Relaxed structures from a DFT study of these cases, among others:
- a bilayer of MoSSe (Se-Mo-S from the bottom) on WSe2 in AbA BcB stacking; sites lettered from the bottom, anions in capitals, strained to a common lattice
- a bilayer of MoSSe (Se-Mo-S from the bottom) on WSe2 in AbA CaC stacking; sites lettered from the bottom, anions in capitals, strained to a common lattice
- a bilayer of MoSSe (Se-Mo-S from the bottom) on WSe2 midway between AbA BcB and AbA CaC stacking; sites lettered from the bottom, anions in capitals, strained to a common lattice
- a bilayer of MoSSe (Se-Mo-S from the bottom) on WSe2 in AbA AbA stacking; sites lettered from the bottom, anions in capitals, strained to a common lattice
- a bilayer of MoSSe (Se-Mo-S from the bottom) on WSe2 sliding from AbA BcB to AbA CaC stacking; sites lettered from the bottom, anions in capitals, strained to a common lattice
- a bilayer of MoSSe (Se-Mo-S from the bottom) on WSe2 with its upper layer shifted 1/6 of the cell's long diagonal from AbA AbA stacking; sites lettered from the bottom, anions in capitals, strained to a common lattice
- a bilayer of MoSSe (Se-Mo-S from the bottom) on WSe2 with its upper layer shifted 5/12 of the cell's long diagonal from AbA AbA stacking; sites lettered from the bottom, anions in capitals, strained to a common lattice
- a bilayer of MoSSe (Se-Mo-S from the bottom) on WSe2 with its upper layer shifted 7/12 of the cell's long diagonal from AbA AbA stacking; sites lettered from the bottom, anions in capitals, strained to a common lattice

They can include metastable forms, forms that only their symmetry keeps from distorting, and reference structures, such as a clean host or a free molecule. Many lattices were held, and may come from another functional.

A free-standing sheet (1 Mo, 1 S, 3 Se and 1 W atoms), relaxed in r2SCAN+rVV10:
6
Lattice="2.8308 -1.6344 0 2.8308 1.6344 0 0 0 24" pbc="T T F"
Se 0 0 6.782
W 1.887 0 8.462
Se 0 0 10.143
Se 0 0 14.019
Mo 1.887 0 15.702
S 0 0 17.217

A free-standing sheet (1 Mo, 1 S, 3 Se and 1 W atoms), relaxed in r2SCAN+rVV10 with the layers' lateral shift held:
6
Lattice="2.8308 -1.6344 0 2.8308 1.6344 0 0 0 24" pbc="T T F"
Se 0.003 0 6.904
W 1.887 0 8.584
Se 5.659 0 10.265
Se 0.947 0 13.897
Mo 2.83 0 15.58
S 0.941 0 17.095

A free-standing sheet (1 Mo, 1 S, 3 Se and 1 W atoms), relaxed in r2SCAN+rVV10:
6
Lattice="2.8308 -1.6344 0 2.8308 1.6344 0 0 0 24" pbc="T T F"
Se 0 0 7.072
W 1.887 0 8.752
Se 0 0 10.433
Se 1.887 0 13.729
Mo 3.774 0 15.412
S 1.887 0 16.928

A free-standing sheet (1 Mo, 1 S, 3 Se and 1 W atoms), relaxed in r2SCAN+rVV10 with the layers' lateral shift held:
6
Lattice="2.8308 -1.6344 0 2.8308 1.6344 0 0 0 24" pbc="T T F"
Se 5.66 0 7.044
W 1.887 0 8.724
Se 0.001 0 10.405
Se 2.358 0 13.757
Mo 4.247 0 15.44
S 2.36 0 16.955

A free-standing sheet (1 Mo, 1 S, 3 Se and 1 W atoms), relaxed in r2SCAN+rVV10 with the layers' lateral shift held:
6
Lattice="2.8308 -1.6344 0 2.8308 1.6344 0 0 0 24" pbc="T T F"
Se 0 0 7.022
W 1.887 0 8.701
Se 0 0 10.382
Se 2.831 0 13.78
Mo 4.718 0 15.463
S 2.831 0 16.978

A free-standing sheet (1 Mo, 1 S, 3 Se and 1 W atoms), relaxed in r2SCAN+rVV10 with the layers' lateral shift held:
6
Lattice="2.8308 -1.6344 0 2.8308 1.6344 0 0 0 24" pbc="T T F"
Se 0.001 0 7.043
W 1.887 0 8.723
Se 5.661 0 10.403
Se 3.304 0 13.758
Mo 5.19 0 15.442
S 3.301 0 16.957

A free-standing sheet (1 Mo, 1 S, 3 Se and 1 W atoms), relaxed in r2SCAN+rVV10:
6
Lattice="2.8308 -1.6344 0 2.8308 1.6344 0 0 0 24" pbc="T T F"
Se 0 0 7.07
W 1.887 0 8.749
Se 0 0 10.429
Se 3.774 0 13.731
Mo 0 0 15.415
S 3.774 0 16.93

A free-standing sheet (1 Mo, 1 S, 3 Se and 1 W atoms), relaxed in r2SCAN+rVV10 with the layers' lateral shift held:
6
Lattice="2.8308 -1.6344 0 2.8308 1.6344 0 0 0 24" pbc="T T F"
Se 5.659 0 6.904
W 1.887 0 8.584
Se 0.003 0 10.264
Se 4.715 0 13.897
Mo 0.944 0 15.581
S 4.721 0 17.096

A free-standing sheet (1 Mo, 1 S, 3 Se and 1 W atoms), relaxed in rev-vdW-DF2:
6
Lattice="2.8254 -1.6313 0 2.8254 1.6313 0 0 0 24" pbc="T T F"
Se 0 0 6.787
W 1.884 0 8.487
Se 0 0 10.189
Se 0 0 13.985
Mo 1.884 0 15.687
S 0 0 17.213

A free-standing sheet (1 Mo, 1 S, 3 Se and 1 W atoms), relaxed in rev-vdW-DF2 with the layers' lateral shift held:
6
Lattice="2.8254 -1.6313 0 2.8254 1.6313 0 0 0 24" pbc="T T F"
Se 0.003 0 6.906
W 1.884 0 8.606
Se 5.648 0 10.308
Se 0.945 0 13.866
Mo 2.825 0 15.568
S 0.939 0 17.094

A free-standing sheet (1 Mo, 1 S, 3 Se and 1 W atoms), relaxed in rev-vdW-DF2:
6
Lattice="2.8254 -1.6313 0 2.8254 1.6313 0 0 0 24" pbc="T T F"
Se 0 0 7.088
W 1.884 0 8.787
Se 0 0 10.49
Se 1.884 0 13.685
Mo 3.767 0 15.386
S 1.884 0 16.912

A free-standing sheet (1 Mo, 1 S, 3 Se and 1 W atoms), relaxed in rev-vdW-DF2 with the layers' lateral shift held:
6
Lattice="2.8254 -1.6313 0 2.8254 1.6313 0 0 0 24" pbc="T T F"
Se 5.649 0 7.054
W 1.884 0 8.754
Se 0.002 0 10.457
Se 2.353 0 13.718
Mo 4.238 0 15.42
S 2.356 0 16.946

A free-standing sheet (1 Mo, 1 S, 3 Se and 1 W atoms), relaxed in rev-vdW-DF2 with the layers' lateral shift held:
6
Lattice="2.8254 -1.6313 0 2.8254 1.6313 0 0 0 24" pbc="T T F"
Se 0 0 7.029
W 1.884 0 8.729
Se 0 0 10.431
Se 2.826 0 13.743
Mo 4.709 0 15.446
S 2.825 0 16.971

A free-standing sheet (1 Mo, 1 S, 3 Se and 1 W atoms), relaxed in rev-vdW-DF2 with the layers' lateral shift held:
6
Lattice="2.8254 -1.6313 0 2.8254 1.6313 0 0 0 24" pbc="T T F"
Se 0.001 0 7.053
W 1.884 0 8.754
Se 5.65 0 10.455
Se 3.298 0 13.719
Mo 5.18 0 15.421
S 3.295 0 16.946

A free-standing sheet (1 Mo, 1 S, 3 Se and 1 W atoms), relaxed in rev-vdW-DF2:
6
Lattice="2.8254 -1.6313 0 2.8254 1.6313 0 0 0 24" pbc="T T F"
Se 0 0 7.086
W 1.884 0 8.787
Se 0 0 10.488
Se 3.767 0 13.686
Mo 0 0 15.388
S 3.767 0 16.913

A free-standing sheet (1 Mo, 1 S, 3 Se and 1 W atoms), relaxed in rev-vdW-DF2 with the layers' lateral shift held:
6
Lattice="2.8254 -1.6313 0 2.8254 1.6313 0 0 0 24" pbc="T T F"
Se 5.648 0 6.906
W 1.883 0 8.606
Se 0.003 0 10.308
Se 4.706 0 13.866
Mo 0.942 0 15.569
S 4.712 0 17.094

A free-standing sheet (1 Mo, 1 S, 3 Se and 1 W atoms), relaxed in optB86b-vdW:
6
Lattice="2.8234 -1.6301 0 2.8234 1.6301 0 0 0 24" pbc="T T F"
Se 0 0 6.783
W 1.882 0 8.484
Se 0 0 10.187
Se 0 0 13.988
Mo 1.882 0 15.691
S 0 0 17.216

A free-standing sheet (1 Mo, 1 S, 3 Se and 1 W atoms), relaxed in optB86b-vdW with the layers' lateral shift held:
6
Lattice="2.8234 -1.6301 0 2.8234 1.6301 0 0 0 24" pbc="T T F"
Se 0.003 0 6.9
W 1.883 0 8.601
Se 5.644 0 10.304
Se 0.944 0 13.871
Mo 2.823 0 15.574
S 0.938 0 17.1

A free-standing sheet (1 Mo, 1 S, 3 Se and 1 W atoms), relaxed in optB86b-vdW:
6
Lattice="2.8234 -1.6301 0 2.8234 1.6301 0 0 0 24" pbc="T T F"
Se 0 0 7.08
W 1.882 0 8.78
Se 0 0 10.484
Se 1.882 0 13.692
Mo 3.765 0 15.394
S 1.882 0 16.92

A free-standing sheet (1 Mo, 1 S, 3 Se and 1 W atoms), relaxed in optB86b-vdW with the layers' lateral shift held:
6
Lattice="2.8234 -1.6301 0 2.8234 1.6301 0 0 0 24" pbc="T T F"
Se 5.645 0 7.047
W 1.882 0 8.748
Se 0.001 0 10.451
Se 2.352 0 13.724
Mo 4.235 0 15.426
S 2.354 0 16.953

A free-standing sheet (1 Mo, 1 S, 3 Se and 1 W atoms), relaxed in optB86b-vdW with the layers' lateral shift held:
6
Lattice="2.8234 -1.6301 0 2.8234 1.6301 0 0 0 24" pbc="T T F"
Se 0 0 7.022
W 1.882 0 8.723
Se 0 0 10.425
Se 2.824 0 13.75
Mo 4.706 0 15.452
S 2.823 0 16.978

A free-standing sheet (1 Mo, 1 S, 3 Se and 1 W atoms), relaxed in optB86b-vdW with the layers' lateral shift held:
6
Lattice="2.8234 -1.6301 0 2.8234 1.6301 0 0 0 24" pbc="T T F"
Se 0.001 0 7.046
W 1.882 0 8.747
Se 5.646 0 10.45
Se 3.296 0 13.725
Mo 5.176 0 15.428
S 3.293 0 16.953

A free-standing sheet (1 Mo, 1 S, 3 Se and 1 W atoms), relaxed in optB86b-vdW:
6
Lattice="2.8234 -1.6301 0 2.8234 1.6301 0 0 0 24" pbc="T T F"
Se 0 0 7.079
W 1.882 0 8.78
Se 0 0 10.482
Se 3.765 0 13.692
Mo 0 0 15.396
S 3.765 0 16.921

A free-standing sheet (1 Mo, 1 S, 3 Se and 1 W atoms), relaxed in optB86b-vdW with the layers' lateral shift held:
6
Lattice="2.8234 -1.6301 0 2.8234 1.6301 0 0 0 24" pbc="T T F"
Se 5.644 0 6.9
W 1.882 0 8.601
Se 0.003 0 10.304
Se 4.702 0 13.871
Mo 0.942 0 15.574
S 4.708 0 17.1

A free-standing sheet (1 Mo, 1 S, 3 Se and 1 W atoms), relaxed in LDA:
6
Lattice="2.7853 -1.6081 0 2.7853 1.6081 0 0 0 24" pbc="T T F"
Se 0 0 6.808
W 1.857 0 8.493
Se 0 0 10.179
Se 0 0 13.996
Mo 1.857 0 15.681
S 0 0 17.192

A free-standing sheet (1 Mo, 1 S, 3 Se and 1 W atoms), relaxed in LDA with the layers' lateral shift held:
6
Lattice="2.7853 -1.6081 0 2.7853 1.6081 0 0 0 24" pbc="T T F"
Se 0.002 0 6.95
W 1.857 0 8.635
Se 5.568 0 10.322
Se 0.931 0 13.854
Mo 2.785 0 15.539
S 0.926 0 17.05

A free-standing sheet (1 Mo, 1 S, 3 Se and 1 W atoms), relaxed in LDA:
6
Lattice="2.7853 -1.6081 0 2.7853 1.6081 0 0 0 24" pbc="T T F"
Se 0 0 7.172
W 1.857 0 8.857
Se 0 0 10.545
Se 1.857 0 13.632
Mo 3.714 0 15.317
S 1.857 0 16.828

A free-standing sheet (1 Mo, 1 S, 3 Se and 1 W atoms), relaxed in LDA with the layers' lateral shift held:
6
Lattice="2.7853 -1.6081 0 2.7853 1.6081 0 0 0 24" pbc="T T F"
Se 5.569 0 7.132
W 1.857 0 8.817
Se 0.002 0 10.504
Se 2.32 0 13.672
Mo 4.178 0 15.357
S 2.322 0 16.868

A free-standing sheet (1 Mo, 1 S, 3 Se and 1 W atoms), relaxed in LDA with the layers' lateral shift held:
6
Lattice="2.7853 -1.6081 0 2.7853 1.6081 0 0 0 24" pbc="T T F"
Se 5.57 0 7.1
W 1.857 0 8.785
Se 0.001 0 10.472
Se 2.786 0 13.704
Mo 4.642 0 15.39
S 2.785 0 16.9

A free-standing sheet (1 Mo, 1 S, 3 Se and 1 W atoms), relaxed in LDA with the layers' lateral shift held:
6
Lattice="2.7853 -1.6081 0 2.7853 1.6081 0 0 0 24" pbc="T T F"
Se 0.001 0 7.131
W 1.857 0 8.816
Se 5.57 0 10.503
Se 3.251 0 13.673
Mo 5.106 0 15.359
S 3.248 0 16.869

A free-standing sheet (1 Mo, 1 S, 3 Se and 1 W atoms), relaxed in LDA:
6
Lattice="2.7853 -1.6081 0 2.7853 1.6081 0 0 0 24" pbc="T T F"
Se 0 0 7.171
W 1.857 0 8.856
Se 0 0 10.543
Se 3.714 0 13.633
Mo 0 0 15.319
S 3.714 0 16.829

A free-standing sheet (1 Mo, 1 S, 3 Se and 1 W atoms), relaxed in LDA with the layers' lateral shift held:
6
Lattice="2.7853 -1.6081 0 2.7853 1.6081 0 0 0 24" pbc="T T F"
Se 5.569 0 6.95
W 1.857 0 8.635
Se 0.002 0 10.321
Se 4.64 0 13.854
Mo 0.929 0 15.54
S 4.644 0 17.05

A free-standing sheet (1 Mo, 1 S, 3 Se and 1 W atoms), relaxed in r2SCAN+rVV10 with the layers' lateral shift held:
6
Lattice="2.8308 -1.6344 0 2.8308 1.6344 0 0 0 24" pbc="T T F"
Se 2.831 1.632 6.97
W 1.887 0 8.65
Se 2.831 -1.631 10.33
Se 2.831 0.405 13.831
Mo 4.718 0.409 15.515
S 2.831 0.412 17.03
